Relaxed structures from a DFT study of a free-standing (010) film of 8 cation layers cut from brookite (Pbca) TiO2; indexed on a 9.2 × 5.4 × 5.1 Å cell, bare

They can include metastable forms, forms that only their symmetry keeps from distorting, and reference structures, such as a clean host or a free molecule. Many lattices were held, and may come from another functional. Learned potentials proposed many of the starting structures, and made any amorphous part.

A film (64 O and 32 Ti atoms), relaxed in r2SCAN+rVV10:
96
Lattice="5.1229 0 0 0 9.1668 0 0 0 35" pbc="T T F"
O 3.123 0.065 7
O 4.561 4.649 7
O 0.37 2.082 7.229
O 2.192 6.666 7.229
Ti 1.917 1.207 7.719
Ti 0.644 5.79 7.719
Ti 4.639 3.286 8.28
Ti 3.045 7.869 8.28
O 2.902 2.5 8.535
O 4.782 7.083 8.534
O 1.012 4.48 8.872
O 1.548 9.063 8.872
O 3.535 4.5 9.885
O 4.149 9.083 9.885
O 0.293 2.403 9.991
O 2.268 6.986 9.991
Ti 1.967 3.417 10.239
Ti 0.595 8.001 10.239
Ti 4.453 1.207 11.151
Ti 3.231 5.79 11.151
O 2.782 2.101 11.303
O 4.902 6.685 11.303
O 0.93 0.07 11.53
O 1.632 4.653 11.53
O 3.508 0.098 12.611
O 4.178 4.681 12.61
O 0.208 2.134 12.785
O 2.353 6.717 12.785
Ti 1.874 1.181 12.927
Ti 0.688 5.765 12.926
Ti 4.424 3.401 13.909
Ti 3.261 7.985 13.909
O 2.751 2.468 14.02
O 4.933 7.052 14.02
O 0.942 4.495 14.234
O 1.619 9.078 14.234
O 3.504 4.485 15.328
O 4.18 9.068 15.329
O 0.191 2.461 15.529
O 2.371 7.044 15.529
Ti 1.86 3.393 15.636
Ti 0.702 7.977 15.637
Ti 4.421 1.179 16.643
Ti 3.263 5.762 16.643
O 2.749 2.11 16.744
O 4.935 6.694 16.744
O 0.943 0.087 16.951
O 1.619 4.67 16.951
O 3.505 0.087 18.049
O 4.18 4.67 18.049
O 0.188 2.11 18.257
O 2.374 6.693 18.257
Ti 1.86 1.179 18.358
Ti 0.701 5.762 18.357
Ti 4.421 3.393 19.365
Ti 3.264 7.977 19.364
O 2.752 2.461 19.471
O 4.932 7.044 19.471
O 0.943 4.485 19.672
O 1.618 9.068 19.671
O 3.504 4.495 20.766
O 4.18 9.078 20.766
O 0.189 2.468 20.98
O 2.372 7.052 20.98
Ti 1.862 3.402 21.091
Ti 0.699 7.985 21.091
Ti 4.435 1.181 22.074
Ti 3.249 5.765 22.074
O 2.769 2.134 22.215
O 4.915 6.717 22.216
O 0.946 0.098 22.389
O 1.616 4.681 22.39
O 3.492 0.07 23.471
O 4.193 4.653 23.47
O 0.22 2.102 23.698
O 2.341 6.685 23.698
Ti 1.892 1.207 23.849
Ti 0.669 5.791 23.85
Ti 4.528 3.417 24.762
Ti 3.156 8.001 24.762
O 2.854 2.404 25.009
O 4.83 6.987 25.009
O 0.973 4.5 25.116
O 1.588 9.083 25.115
O 3.574 4.48 26.128
O 4.109 9.063 26.128
O 0.34 2.5 26.465
O 2.22 7.083 26.466
Ti 2.078 3.286 26.72
Ti 0.483 7.869 26.72
Ti 4.479 1.207 27.281
Ti 3.205 5.791 27.281
O 2.931 2.083 27.772
O 4.752 6.667 27.772
O 0.562 0.066 28
O 1.999 4.649 28
